Relaxed structures: Sr2Sn3O8

Films of Sr2Sn3O8 with (110) faces were cut to different thicknesses. Each has the bulk's composition, and bare surfaces. Indices refer to the conventional cell of the ordered crystal (C2/m). The in-plane lattice was held at the bulk's, and all atoms relaxed.

The (110) surface of Sr2Sn3O8 (C2/m), 5.6 Å film, relaxed in HSE06:
13
Lattice="5.3979 -0.0047 0 -2.0707 6.4432 0 0 0 17.3679" pbc="T T F"
O 0.005 5.899 6.653
O 4.422 2.97 6.942
Sr -0.061 0.533 7.013
Sn 0.523 4.229 7.426
O 1.525 2.35 7.999
O 2.357 4.917 8.028
Sn 3.33 3.207 8.684
O 4.303 1.496 9.339
O -0.263 4.068 9.369
Sn 0.739 2.189 9.942
O 2.237 3.443 10.426
Sr 1.323 5.885 10.355
O 1.257 0.519 10.715

The (110) surface of Sr2Sn3O8 (C2/m), 5.6 Å film, relaxed in PBEsol:
13
Lattice="5.4074 0 0 -2.0689 6.4217 0 0 0 17.3679" pbc="T T F"
O 0.007 5.926 6.68
O 4.423 2.967 6.922
Sr -0.07 0.547 7.035
Sn 0.525 4.228 7.425
O 1.528 2.339 7.975
O 2.366 4.935 8.049
Sn 3.339 3.2 8.684
O 4.311 1.465 9.319
O -0.259 4.06 9.393
Sn 0.745 2.171 9.943
Sr 1.34 5.853 10.333
O 2.254 3.433 10.446
O 1.262 0.474 10.688

The (110) surface of Sr2Sn3O8 (C2/m), 5.6 Å film, relaxed in r2SCAN:
13
Lattice="5.408 -0.0063 0 -2.0766 6.4463 0 0 0 17.3679" pbc="T T F"
O 0.026 5.94 6.685
O 4.419 2.993 6.927
Sr -0.082 0.545 7.014
Sn 0.527 4.241 7.428
O 1.522 2.357 7.984
O 2.366 4.933 8.056
Sn 3.335 3.207 8.684
O 4.305 1.481 9.312
O -0.26 4.063 9.384
Sn 0.735 2.179 9.94
O 2.251 3.421 10.441
Sr 1.344 5.875 10.354
O 1.237 0.48 10.683

The (110) surface of Sr2Sn3O8 (C2/m), 11.1 Å film, relaxed in HSE06:
26
Lattice="5.3979 -0.0047 0 -2.0707 6.4432 0 0 0 22.9356" pbc="T T F"
O -0.004 5.934 6.694
O 4.415 2.976 6.902
Sr -0.047 0.563 7.055
Sn 0.492 4.24 7.432
O 2.348 4.886 7.974
O 1.458 2.35 8.131
Sn 3.288 3.17 8.625
O 4.325 1.512 9.299
O -0.332 4.142 9.351
Sn 0.603 2.367 10.138
Sr 1.315 5.941 10.292
O 2.302 3.479 10.424
O 1.296 0.595 10.868
O -0.031 2.591 12.068
O 2.29 6.145 12.511
Sr 3.277 3.684 12.644
Sn 0.662 0.819 12.798
O 2.338 1.669 13.636
O -0.474 5.488 13.585
Sn 3.375 0.012 14.31
O -0.194 0.836 14.805
O 2.244 4.738 14.961
Sn -1.298 5.389 15.504
Sr 1.311 2.623 15.88
O 2.248 0.205 16.034
O -0.802 3.696 16.242

The (110) surface of Sr2Sn3O8 (C2/m), 11.1 Å film, relaxed in PBEsol:
26
Lattice="5.4074 0 0 -2.0689 6.4217 0 0 0 22.9356" pbc="T T F"
O -0.002 5.975 6.713
O 4.414 2.99 6.883
Sr -0.059 0.592 7.071
Sn 0.491 4.259 7.431
O 2.357 4.923 7.99
O 1.458 2.355 8.114
Sn 3.295 3.184 8.627
O 4.331 1.504 9.289
O -0.335 4.16 9.372
Sn 0.604 2.371 10.141
Sr 1.327 5.927 10.286
O 2.311 3.492 10.44
O 1.3 0.579 10.851
O -0.031 2.599 12.084
O 2.297 6.107 12.496
Sr 3.282 3.672 12.649
Sn 0.666 0.807 12.794
O 2.346 1.674 13.647
O -0.464 5.439 13.564
Sn 1.313 6.415 14.309
O -0.188 0.823 14.821
O 2.252 4.676 14.946
Sn -1.29 5.34 15.505
Sr 1.329 2.585 15.865
O 2.263 0.188 16.053
O -0.797 3.624 16.222

The (110) surface of Sr2Sn3O8 (C2/m), 11.1 Å film, relaxed in r2SCAN:
26
Lattice="5.408 -0.0063 0 -2.0766 6.4463 0 0 0 22.9356" pbc="T T F"
O 0.014 5.974 6.718
O 4.413 2.997 6.887
Sr -0.064 0.578 7.05
Sn 0.496 4.255 7.428
O 2.358 4.909 7.987
O 1.457 2.359 8.117
Sn 3.294 3.181 8.625
O 4.329 1.512 9.29
O -0.334 4.152 9.358
Sn 0.602 2.37 10.137
Sr 1.316 5.941 10.286
O 2.308 3.479 10.429
O 1.288 0.585 10.858
O -0.022 2.602 12.078
O 2.289 6.148 12.506
Sr 3.281 3.686 12.65
Sn 0.664 0.817 12.798
O 2.345 1.668 13.645
O -0.476 5.481 13.578
Sn 3.38 0 14.31
O -0.191 0.828 14.818
O 2.24 4.718 14.948
Sn -1.307 5.378 15.508
Sr 1.33 2.609 15.885
O 2.261 0.184 16.048
O -0.824 3.659 16.217

The (110) surface of Sr2Sn3O8 (C2/m), 16.7 Å film, relaxed in HSE06:
39
Lattice="5.3979 -0.0047 0 -2.0707 6.4432 0 0 0 28.5033" pbc="T T F"
O 0.002 5.92 6.697
O 4.418 2.962 6.902
Sr -0.04 0.553 7.057
Sn 0.496 4.223 7.429
O 2.352 4.874 7.97
O 1.465 2.335 8.137
Sn 3.293 3.161 8.631
O 4.332 1.505 9.3
O -0.328 4.132 9.348
Sn 0.608 2.358 10.147
Sr 1.308 5.936 10.266
O 2.306 3.472 10.429
O 1.284 0.577 10.883
O -0.034 2.597 12.071
O 2.272 6.144 12.479
Sr 3.285 3.704 12.666
Sn 0.636 0.819 12.809
O 2.329 1.655 13.606
O -0.543 5.496 13.71
Sn 1.262 6.418 14.252
O -0.26 0.901 14.794
O 2.266 4.738 14.898
Sn -1.44 5.579 15.695
Sr 1.309 2.689 15.838
O 2.323 0.249 16.024
O -0.769 3.801 16.432
O 3.311 5.815 17.62
O 2.289 2.921 18.075
Sr 3.287 0.457 18.238
Sn 3.986 4.035 18.357
O -0.475 2.265 19.155
O 0.263 4.888 19.204
Sn 1.302 3.232 19.873
O 3.13 4.058 20.366
O 2.243 1.519 20.533
Sn 4.099 2.169 21.074
Sr -0.763 5.845 21.447
O 0.177 3.431 21.601
O 4.593 0.472 21.806

The (110) surface of Sr2Sn3O8 (C2/m), 16.7 Å film, relaxed in PBEsol:
39
Lattice="5.4074 0 0 -2.0689 6.4217 0 0 0 28.5033" pbc="T T F"
O 0.001 5.976 6.721
O 4.416 2.988 6.882
Sr -0.055 0.594 7.073
Sn 0.493 4.255 7.428
O 2.359 4.921 7.984
O 1.461 2.352 8.121
Sn 3.297 3.187 8.631
O 4.336 1.509 9.29
O -0.334 4.163 9.368
Sn 0.607 2.375 10.149
Sr 1.315 5.936 10.261
O 2.313 3.498 10.443
O 1.285 0.575 10.869
O -0.037 2.621 12.085
O 2.277 6.12 12.464
Sr 3.287 3.707 12.668
Sn 0.637 0.824 12.807
O 2.336 1.676 13.612
O -0.539 5.463 13.698
Sn 1.27 6.399 14.252
O -0.26 0.914 14.805
O 2.272 4.701 14.891
Sn -1.436 5.553 15.696
Sr 1.321 2.67 15.835
O 2.331 0.257 16.039
O -0.762 3.756 16.418
O 3.323 5.802 17.634
O 2.296 2.879 18.06
Sr 3.293 0.441 18.242
Sn 4.002 4.002 18.354
O -0.465 2.214 19.135
O 0.272 4.868 19.214
Sn 1.311 3.19 19.873
O 3.147 4.025 20.382
O 2.25 1.456 20.52
Sn 4.116 2.122 21.075
Sr -0.744 5.784 21.431
O 0.193 3.39 21.621
O 4.608 0.401 21.783

The (110) surface of Sr2Sn3O8 (C2/m), 16.7 Å film, relaxed in r2SCAN:
39
Lattice="5.408 -0.0063 0 -2.0766 6.4463 0 0 0 28.5033" pbc="T T F"
O 0.019 5.968 6.72
O 4.416 2.989 6.883
Sr -0.058 0.573 7.048
Sn 0.5 4.245 7.422
O 2.361 4.9 7.979
O 1.463 2.35 8.12
Sn 3.299 3.177 8.626
O 4.337 1.51 9.286
O -0.33 4.147 9.352
Sn 0.607 2.366 10.142
Sr 1.308 5.943 10.258
O 2.312 3.477 10.43
O 1.275 0.572 10.87
O -0.028 2.612 12.076
O 2.271 6.147 12.473
Sr 3.289 3.711 12.666
Sn 0.638 0.821 12.806
O 2.336 1.66 13.604
O -0.546 5.493 13.704
Sn 1.262 6.42 14.252
O -0.26 0.907 14.799
O 2.265 4.734 14.899
Sn -1.444 5.579 15.697
Sr 1.312 2.683 15.837
O 2.33 0.247 16.03
O -0.779 3.788 16.428
O 3.327 5.822 17.633
O 2.29 2.917 18.074
Sr 3.293 0.451 18.246
Sn 3.995 4.028 18.361
O -0.476 2.253 19.152
O 0.265 4.884 19.217
Sn 1.303 3.217 19.877
O 3.139 4.044 20.383
O 2.24 1.493 20.524
Sn 4.101 2.149 21.081
Sr -0.748 5.827 21.455
O 0.185 3.405 21.62
O 4.582 0.426 21.783
